Relaxed structures from a DFT study of Be on In's site at the intrinsic stacking fault on (111) in InSb (F-43m)

They can include metastable forms, forms that only their symmetry keeps from distorting, and reference structures, such as a clean host or a free molecule. Many lattices were held, and may come from another functional. Learned potentials proposed many of the starting structures, and made any amorphous part.

A periodic cell with the fault and no guest (14 In and 14 Sb atoms), relaxed in r2SCAN:
28
Lattice="4.6427 0 0 2.3213 4.0207 0 0 0 53.0912" pbc="T T T"
Sb 0 0 2.832
In 4.643 2.68 3.779
Sb 4.643 2.68 6.622
In 2.321 1.34 7.569
Sb 2.321 1.34 10.413
In 0 0 11.359
Sb 0 0 14.203
In 4.643 2.68 15.149
Sb 4.643 2.68 17.993
In 2.321 1.34 18.939
Sb 2.321 1.34 21.781
In 0 0 22.732
Sb 0 0 25.586
In 2.321 1.34 26.539
Sb 2.321 1.34 29.393
In 0 0 30.341
Sb 0 0 33.183
In 4.643 2.68 34.129
Sb 4.643 2.68 36.973
In 2.321 1.34 37.919
Sb 2.321 1.34 40.763
In 0 0 41.709
Sb 0 0 44.553
In 4.643 2.68 45.499
Sb 4.643 2.68 48.343
In 2.321 1.34 49.289
Sb 2.321 1.34 52.133
In 0 0 53.08

A periodic cell with the fault and a point defect at one site (1 Be, 59 In and 60 Sb atoms, charge -1), relaxed in r2SCAN:
120
Lattice="13.928 -8.0413 0 0 16.0826 0 0 0 18.9736" pbc="T T T"
In 6.961 -4.018 -0.001
In 11.61 -4.019 -0.001
In 11.602 4.022 -0.002
In 0.001 8.037 -0.001
In 9.284 8.037 -0.002
In 2.324 12.065 -0.001
Sb 6.963 -4.012 2.845
Sb 11.613 -4.025 2.845
Sb 0.007 0.004 2.817
Sb 4.642 0.001 2.824
Sb 9.277 0.004 2.817
Sb 2.321 4.02 2.824
Sb 6.963 4.02 2.824
Sb 11.598 4.016 2.845
Sb 0.007 8.037 2.845
Sb 4.642 8.033 2.817
Sb 9.277 8.037 2.845
Sb 2.32 12.071 2.845
In 9.285 -5.361 3.791
In 2.323 -1.325 3.801
In 6.962 -1.325 3.802
In 11.599 -1.336 3.779
In 0.013 2.675 3.801
In 4.642 2.681 3.771
In 9.272 2.675 3.801
In 2.333 6.692 3.802
In 6.952 6.693 3.801
In 11.613 6.705 3.778
In -0.001 10.722 3.791
In 4.642 10.714 3.779
Sb 9.284 -5.36 6.637
Sb 2.324 -1.309 6.649
Sb 6.959 -1.309 6.65
Sb 11.603 -1.338 6.624
Sb 0.027 2.668 6.649
Sb 4.641 2.68 6.603
Sb 9.256 2.669 6.649
Sb 2.345 6.683 6.65
Sb 6.939 6.682 6.649
Sb 11.609 6.703 6.624
Sb -0.001 10.721 6.637
Sb 4.643 10.719 6.624
In 11.617 -6.696 7.583
In 4.642 -2.678 7.579
In 9.277 -2.672 7.583
In 11.595 1.345 7.583
In 0.001 5.36 7.579
In 9.285 5.361 7.579
In 2.324 9.371 7.583
In 6.962 9.37 7.583
In 0.008 13.409 7.583
In 2.359 1.363 7.678
In 6.925 1.363 7.677
In 4.642 5.316 7.677
Sb 11.649 -6.684 10.439
Sb 4.641 -2.677 10.432
Sb 9.247 -2.653 10.438
Sb 11.561 1.357 10.439
Sb 0.002 5.359 10.432
Sb 9.281 5.359 10.432
Sb 2.326 9.335 10.438
Sb 6.956 9.334 10.439
Sb 0.036 13.431 10.439
Sb 2.575 1.487 10.526
Sb 6.706 1.488 10.526
Sb 4.641 5.065 10.526
In 11.6 -1.339 11.368
In 2.356 -1.238 11.354
In 6.926 -1.237 11.353
In 0.105 2.66 11.354
Be 4.639 2.68 11.364
In 9.175 2.659 11.353
In 13.926 2.681 11.367
In 2.391 6.618 11.353
In 6.89 6.617 11.354
In 11.608 6.702 11.368
In 4.64 10.716 11.368
In 9.284 10.72 11.367
Sb 4.642 2.681 13.916
Sb 9.285 -5.36 14.228
Sb 2.323 -1.323 14.22
Sb 6.962 -1.323 14.219
Sb 11.607 -1.34 14.229
Sb 0.015 2.674 14.22
Sb 9.27 2.675 14.219
Sb 2.335 6.692 14.219
Sb 6.951 6.691 14.219
Sb 11.606 6.701 14.229
Sb 0 10.722 14.228
Sb 4.643 10.723 14.229
In 2.4 1.386 15.107
In 6.885 1.386 15.107
In 4.643 5.27 15.107
In 11.616 -6.696 15.169
In 4.643 -2.67 15.159
In 9.277 -2.673 15.169
In 11.596 1.346 15.169
In 0.009 5.357 15.159
In 9.278 5.357 15.159
In 2.324 9.371 15.169
In 6.963 9.37 15.169
In 0.009 13.409 15.169
Sb 11.606 -6.7 18.019
Sb 4.642 -2.679 18.011
Sb 9.284 -2.681 18.019
Sb 11.606 1.341 18.019
Sb 2.341 1.352 17.969
Sb 6.944 1.352 17.968
Sb 4.642 5.338 17.968
Sb 0.001 5.36 18.011
Sb 9.283 5.36 18.011
Sb 2.32 9.382 18.019
Sb 6.964 9.381 18.019
Sb 0 13.402 18.019
In 0.021 0.013 18.94
In 9.264 0.012 18.94
In 4.642 8.018 18.94
In 4.643 0.006 18.955
In 2.326 4.018 18.955
In 6.958 4.018 18.955

A periodic cell with the fault and a point defect at one site (1 Be, 59 In and 60 Sb atoms, charge -1), relaxed in r2SCAN:
120
Lattice="13.928 -8.0413 0 0 16.0826 0 0 0 18.9736" pbc="T T T"
In 11.622 -4.03 0.027
In 0 0.001 0.01
In 4.641 0.001 0.012
In 2.321 4.02 0.012
In 6.947 4.011 0.026
In 2.321 12.081 0.027
Sb 6.965 -4.02 2.837
Sb 0.01 0.006 2.849
Sb 4.63 0.007 2.85
Sb 9.284 -0.002 2.836
Sb 2.32 4.007 2.85
Sb 11.604 4.022 2.837
Sb 0.001 8.043 2.838
Sb 4.64 8.042 2.837
Sb 9.284 8.039 2.837
Sb 11.641 -4.041 2.875
Sb 6.928 4 2.874
Sb 2.321 12.103 2.874
In 9.292 -5.359 3.788
In 6.954 -1.334 3.785
In 11.607 -1.346 3.788
In 9.279 2.682 3.787
In 2.321 6.69 3.785
In 6.962 6.695 3.787
In 11.615 6.707 3.785
In 0.004 10.727 3.788
In 4.637 10.726 3.788
In 2.32 -1.303 3.889
In 0.031 2.662 3.889
In 4.611 2.663 3.89
Sb 9.328 -5.381 6.633
Sb 11.645 -1.366 6.632
Sb 6.96 -1.338 6.626
Sb 9.242 2.661 6.632
Sb 2.321 6.697 6.626
Sb 6.924 6.674 6.632
Sb 11.61 6.703 6.626
Sb 0.004 10.769 6.633
Sb 4.639 10.769 6.632
Sb 2.321 -1.043 6.726
Sb 0.256 2.532 6.726
Sb 4.385 2.532 6.726
In 11.714 -6.681 7.548
In 4.572 -2.597 7.547
In 6.856 1.36 7.548
In 0.036 5.259 7.547
In 4.606 5.258 7.548
In 0.071 13.486 7.548
In 9.291 -2.683 7.555
Be 2.322 1.341 7.565
In 11.606 1.341 7.563
In 9.28 5.358 7.555
In 2.322 9.388 7.555
In 6.964 9.381 7.563
Sb 2.321 1.34 10.12
Sb 11.622 -6.695 10.413
Sb 4.629 -2.67 10.412
Sb 9.282 -2.679 10.416
Sb 6.948 1.346 10.413
Sb 11.606 1.34 10.424
Sb 0.001 5.345 10.412
Sb 4.64 5.345 10.413
Sb 9.286 5.362 10.416
Sb 2.32 9.379 10.416
Sb 6.963 9.382 10.424
Sb 0.012 13.413 10.413
In 2.321 -1.252 11.309
In 0.076 2.636 11.31
In 4.565 2.636 11.309
In 9.296 -5.363 11.365
In 6.955 -1.336 11.36
In 11.612 -1.35 11.364
In 9.274 2.678 11.364
In 2.32 6.692 11.361
In 6.956 6.693 11.364
In 11.612 6.705 11.36
In 0.003 10.733 11.365
In 4.636 10.732 11.364
Sb 9.29 -5.362 14.225
Sb 2.321 -1.316 14.184
Sb 6.969 -1.343 14.225
Sb 11.612 -1.343 14.225
Sb 0.021 2.669 14.184
Sb 4.623 2.669 14.184
Sb 9.279 2.679 14.225
Sb 2.321 6.708 14.225
Sb 6.959 6.697 14.225
Sb 11.602 6.699 14.225
Sb 0.001 10.728 14.226
Sb 4.642 10.728 14.225
In 11.625 -6.696 15.162
In 4.631 -2.666 15.163
In 9.292 -2.683 15.185
In 2.322 1.341 15.19
In 6.946 1.344 15.162
In 11.606 1.341 15.173
In 0.006 5.344 15.163
In 4.636 5.345 15.162
In 9.281 5.359 15.185
In 2.322 9.389 15.184
In 6.964 9.381 15.173
In 0.013 13.416 15.162
Sb 11.613 -6.7 18.014
Sb 4.638 -2.675 18.015
Sb 9.297 -2.688 18.034
Sb 2.321 1.34 18.031
Sb 6.956 1.34 18.014
Sb 11.606 1.34 18.018
Sb 0.002 5.355 18.015
Sb 4.638 5.355 18.014
Sb 9.272 5.354 18.034
Sb 2.32 9.396 18.034
Sb 6.963 9.382 18.018
Sb 0.003 13.408 18.014
In 6.961 -4.018 18.969
In 9.282 0.001 18.968
In 11.608 4.023 18.968
In 0.001 8.038 18.969
In 4.641 8.039 18.968
In 9.288 8.042 18.968

A periodic cell with the fault and a point defect at one site (1 Be, 59 In and 60 Sb atoms, charge -1), relaxed in r2SCAN:
120
Lattice="13.928 -8.0413 0 0 16.0826 0 0 0 18.9736" pbc="T T T"
Sb 6.961 -4.019 2.831
Sb 11.606 -4.021 2.826
Sb 0.017 0.011 2.773
Sb 4.623 0.011 2.773
Sb 9.281 0 2.831
Sb 2.32 3.999 2.773
Sb 6.962 4.02 2.827
Sb 11.607 4.023 2.83
Sb -0.001 8.039 2.831
Sb 4.64 8.039 2.831
Sb 9.286 8.042 2.831
Sb 2.32 12.063 2.826
In 9.286 -5.359 3.782
In 2.32 -1.332 3.761
In 6.939 -1.327 3.758
In 11.605 -1.343 3.782
In 0.006 2.677 3.761
In 4.634 2.676 3.761
In 9.282 2.682 3.783
In 2.32 6.674 3.758
In 6.963 6.699 3.783
In 11.629 6.715 3.758
In 0.001 10.723 3.782
In 4.639 10.723 3.782
Sb 9.288 -5.363 6.631
Sb 2.32 -1.337 6.607
Sb 6.949 -1.333 6.615
Sb 11.61 -1.343 6.631
Sb 0.001 2.679 6.607
Sb 4.639 2.679 6.607
Sb 9.278 2.678 6.631
Sb 2.319 6.687 6.615
Sb 6.957 6.697 6.631
Sb 11.618 6.709 6.615
Sb -0.001 10.727 6.631
Sb 4.641 10.728 6.631
In 11.619 -6.696 7.595
In 4.631 -2.67 7.596
In 9.276 -2.675 7.571
In 2.321 1.341 7.565
In 6.949 1.344 7.596
In 11.605 1.341 7.584
In 0.002 5.347 7.596
In 4.637 5.347 7.596
In 9.294 5.367 7.572
In 2.321 9.372 7.571
In 6.963 9.381 7.584
In 0.009 13.412 7.595
Sb 9.277 -2.678 10.429
Sb 2.32 1.341 10.408
Sb 11.605 1.341 10.441
Sb 9.288 5.363 10.429
Sb 2.319 9.375 10.429
Sb 6.962 9.382 10.441
Sb 11.633 -6.689 10.455
Sb 4.615 -2.663 10.455
Sb 6.934 1.353 10.455
Sb 0.001 5.33 10.455
Sb 4.638 5.33 10.455
Sb 0.023 13.421 10.455
In 9.293 -5.362 11.387
In 6.956 -1.337 11.393
In 11.608 -1.349 11.387
In 9.274 2.679 11.388
In 2.319 6.694 11.393
In 6.956 6.693 11.387
In 11.609 6.704 11.393
In 0.002 10.731 11.387
In 4.635 10.729 11.387
In 2.319 -1.295 11.484
In 0.037 2.658 11.484
In 4.602 2.658 11.485
Sb 9.326 -5.374 14.243
Sb 11.639 -1.366 14.243
Sb 6.954 -1.334 14.246
Sb 9.243 2.667 14.244
Sb 2.321 6.691 14.246
Sb 6.93 6.673 14.244
Sb 11.615 6.707 14.246
Sb 0.008 10.765 14.243
Sb 4.635 10.765 14.243
Sb 2.321 -1.045 14.335
Sb 0.253 2.535 14.334
Sb 4.385 2.533 14.337
In 11.712 -6.672 15.155
In 9.285 -2.678 15.169
In 4.566 -2.603 15.154
Be 2.318 1.342 15.171
In 11.606 1.342 15.167
In 6.858 1.369 15.156
In 0.028 5.257 15.155
In 4.614 5.257 15.156
In 9.287 5.363 15.169
In 2.322 9.381 15.169
In 6.964 9.382 15.167
In 0.077 13.481 15.155
Sb 2.32 1.34 17.7
Sb 11.619 -6.705 18.008
Sb 4.638 -2.666 18.007
Sb 9.286 -2.682 18.018
Sb 6.949 1.336 18.008
Sb 11.606 1.34 18.017
Sb 0.009 5.351 18.007
Sb 4.63 5.351 18.008
Sb 9.281 5.359 18.018
Sb 2.32 9.384 18.018
Sb 6.963 9.382 18.017
Sb 0.002 13.417 18.008
In 0.077 0.046 18.886
In 4.563 0.045 18.885
In 2.32 3.93 18.886
In 6.954 -4.013 18.956
In 11.614 -4.026 18.953
In 9.274 0.004 18.956
In 6.954 4.016 18.953
In 11.614 4.028 18.956
In 0.001 8.03 18.956
In 4.64 8.031 18.956
In 9.294 8.045 18.956
In 2.32 12.072 18.953

A periodic cell with the fault and a point defect at one site (1 Be, 59 In and 60 Sb atoms, charge -1), relaxed in r2SCAN:
120
Lattice="13.928 -8.0413 0 0 16.0826 0 0 0 18.9736" pbc="T T T"
In 6.959 -4.016 0.001
In 11.613 -4.017 0.002
In 0.01 0.006 0.004
In 9.276 0.006 0.004
In 11.6 4.024 0.001
In 0.001 8.034 0.001
In 4.643 8.03 0.004
In 9.284 8.034 0.001
In 2.327 12.067 0.001
In 4.642 0.037 0.107
In 2.353 4.002 0.107
In 6.933 4.003 0.106
Sb 6.959 -3.977 2.843
Sb 11.648 -4.038 2.843
Sb 0.008 0.005 2.843
Sb 9.276 0.005 2.843
Sb 11.566 4.003 2.843
Sb 0.035 8.015 2.843
Sb 4.642 8.031 2.843
Sb 9.249 8.015 2.843
Sb 2.327 12.106 2.843
Sb 4.642 0.295 2.942
Sb 2.577 3.873 2.942
Sb 6.708 3.873 2.942
In 9.286 -5.361 3.769
In 2.396 -1.262 3.755
In 6.889 -1.262 3.755
In 11.608 -1.34 3.762
In 0.105 2.706 3.755
Be 4.643 2.681 3.778
In 9.18 2.706 3.755
In 2.351 6.598 3.755
In 6.934 6.597 3.755
In 11.605 6.7 3.761
In 0 10.723 3.769
In 4.643 10.723 3.762
Sb 4.642 2.681 6.308
Sb 9.284 -5.361 6.619
Sb 2.322 -1.325 6.608
Sb 6.963 -1.325 6.607
Sb 11.611 -1.342 6.612
Sb 0.013 2.674 6.608
Sb 9.271 2.674 6.608
Sb 2.334 6.693 6.607
Sb 6.951 6.693 6.608
Sb 11.602 6.699 6.611
Sb 0 10.721 6.619
Sb 4.643 10.727 6.612
In 2.399 1.385 7.495
In 6.886 1.385 7.495
In 4.642 5.271 7.496
In 11.616 -6.701 7.559
In 4.643 -2.668 7.553
In 9.281 -2.671 7.559
In 11.596 1.341 7.56
In 0.011 5.355 7.553
In 9.276 5.356 7.553
In 2.327 9.373 7.559
In 6.959 9.373 7.56
In 0.005 13.41 7.559
Sb 11.611 -6.703 10.422
Sb 4.642 -2.681 10.414
Sb 9.283 -2.676 10.422
Sb 11.602 1.339 10.422
Sb 2.341 1.352 10.373
Sb 6.943 1.352 10.373
Sb 4.642 5.337 10.373
Sb -0.001 5.361 10.415
Sb 9.284 5.361 10.415
Sb 2.323 9.378 10.422
Sb 6.96 9.379 10.422
Sb 0.001 13.407 10.422
In 9.285 -5.362 11.373
In 2.326 -1.323 11.36
In 6.958 -1.322 11.36
In 11.609 -1.344 11.384
In 0.017 2.676 11.36
In 4.641 2.68 11.385
In 9.266 2.675 11.359
In 2.333 6.687 11.36
In 6.949 6.688 11.36
In 11.601 6.698 11.385
In -0.001 10.722 11.373
In 4.641 10.726 11.384
Sb 9.285 -5.36 14.231
Sb 2.32 -1.331 14.224
Sb 6.966 -1.332 14.224
Sb 11.623 -1.348 14.245
Sb 0.007 2.676 14.224
Sb 4.643 2.681 14.239
Sb 9.278 2.676 14.224
Sb 2.329 6.699 14.224
Sb 6.956 6.698 14.224
Sb 11.592 6.693 14.246
Sb 0 10.722 14.231
Sb 4.644 10.741 14.245
In 11.609 -6.701 15.182
In 4.643 -2.655 15.207
In 9.287 -2.676 15.182
In 2.324 1.342 15.198
In 6.963 1.341 15.199
In 11.604 1.34 15.182
In 0.022 5.349 15.207
In 9.265 5.35 15.206
In 4.643 5.359 15.199
In 2.325 9.382 15.182
In 6.962 9.38 15.182
In 0.001 13.405 15.182
Sb 11.607 -6.703 18.027
Sb 9.287 -2.678 18.027
Sb 2.333 1.347 18.039
Sb 6.952 1.347 18.04
Sb 11.606 1.338 18.027
Sb 4.642 5.347 18.04
Sb 13.926 5.363 18.027
Sb 2.324 9.382 18.027
Sb 6.962 9.382 18.027
Sb 4.643 -2.638 18.059
Sb 0.037 5.34 18.059
Sb 9.249 5.34 18.059

A periodic cell with the fault and a point defect at one site (1 Be, 59 In and 60 Sb atoms, charge -1), relaxed in r2SCAN:
120
Lattice="13.928 -8.0413 0 0 16.0826 0 0 0 18.9736" pbc="T T T"
Sb -0.001 0 2.511
Sb 6.966 -4.022 2.828
Sb 11.617 -4.03 2.819
Sb 4.628 -0.006 2.82
Sb 9.284 0 2.828
Sb 2.308 4.012 2.82
Sb 6.96 4.019 2.828
Sb 11.608 4.035 2.819
Sb -0.001 8.044 2.828
Sb 4.641 8.041 2.828
Sb 9.298 8.035 2.819
Sb 2.318 12.077 2.819
In 2.242 -1.295 3.7
In -0.001 2.59 3.7
In 11.685 6.747 3.699
In 9.294 -5.366 3.762
In 11.607 -1.35 3.767
In 6.954 -1.336 3.767
In 4.632 2.675 3.762
In 9.293 2.687 3.767
In 2.319 6.691 3.767
In 6.973 6.705 3.767
In -0.001 10.733 3.762
In 4.634 10.728 3.767
Sb 9.288 -5.363 6.612
Sb 2.301 -1.329 6.565
Sb 6.962 -1.339 6.618
Sb 11.604 -1.341 6.618
Sb -0.001 2.658 6.564
Sb 4.638 2.678 6.613
Sb 9.286 2.68 6.618
Sb 2.321 6.7 6.618
Sb 6.963 6.702 6.618
Sb 11.625 6.712 6.564
Sb -0.001 10.726 6.612
Sb 4.64 10.721 6.618
In 4.62 -2.668 7.545
In -0.001 5.336 7.545
In 9.306 5.373 7.544
In 11.614 -6.706 7.561
In 9.284 -2.686 7.575
In 2.313 1.336 7.561
In 6.959 1.344 7.575
In 11.611 1.343 7.575
In 4.643 5.355 7.575
In 2.315 9.384 7.575
In 6.968 9.385 7.575
In -0.001 13.412 7.561
Sb 11.611 -6.705 10.42
Sb 4.632 -2.676 10.411
Sb 9.284 -2.689 10.436
Sb 13.926 -2.691 10.411
Sb 2.314 1.337 10.42
Sb 6.955 1.344 10.436
Sb 11.613 1.344 10.436
Sb 4.642 5.352 10.436
Sb 9.293 5.366 10.411
Sb 2.313 9.385 10.436
Sb 6.97 9.386 10.436
Sb -0.001 13.409 10.42
In 13.926 -5.366 11.394
In 2.316 -1.339 11.394
In 6.957 -1.343 11.381
In 11.609 -1.344 11.381
In 4.624 2.67 11.41
In 9.284 2.685 11.381
In 13.926 2.699 11.41
In 2.315 6.698 11.381
In 6.967 6.698 11.381
In 11.608 6.702 11.394
In 4.64 10.726 11.381
In 9.3 10.712 11.41
Sb 2.308 -1.333 14.247
Sb 6.962 -1.345 14.238
Sb 11.61 -1.338 14.238
Sb -0.001 2.667 14.246
Sb 9.281 2.684 14.238
Sb 2.316 6.703 14.238
Sb 6.964 6.697 14.238
Sb 11.618 6.708 14.246
Sb 4.645 10.725 14.238
Sb 9.321 -5.381 14.273
Sb 4.606 2.66 14.273
Sb 0 10.764 14.273
In 4.631 -2.673 15.191
In 9.287 -2.686 15.187
In 6.957 1.342 15.187
In 11.611 1.347 15.187
In -0.001 5.348 15.191
In 4.64 5.355 15.187
In 9.296 5.368 15.191
In 2.317 9.387 15.187
In 6.971 9.383 15.187
In 11.639 -6.719 15.288
In 2.288 1.322 15.289
In -0.001 13.44 15.289
Sb 4.632 -2.675 18.032
Sb 9.319 -2.706 18.032
Sb 13.927 -2.69 18.033
Sb 6.922 1.323 18.032
Sb 11.612 1.384 18.031
Sb 4.606 5.334 18.032
Sb 9.292 5.365 18.032
Sb 2.315 9.425 18.032
Sb 7.003 9.365 18.032
Sb 11.858 -6.847 18.126
Sb 2.066 1.193 18.127
Sb 13.926 5.655 18.127
In 11.635 -4.124 18.943
In 4.537 0.026 18.944
In 2.291 3.917 18.944
In 11.681 4.098 18.943
In 9.389 8.067 18.943
In 2.245 12.14 18.943
Be 13.926 -8.04 18.96
In 6.964 -4.02 18.954
In 9.285 0.001 18.956
In 6.962 4.02 18.953
In -0.001 8.042 18.954
In 4.642 8.042 18.956
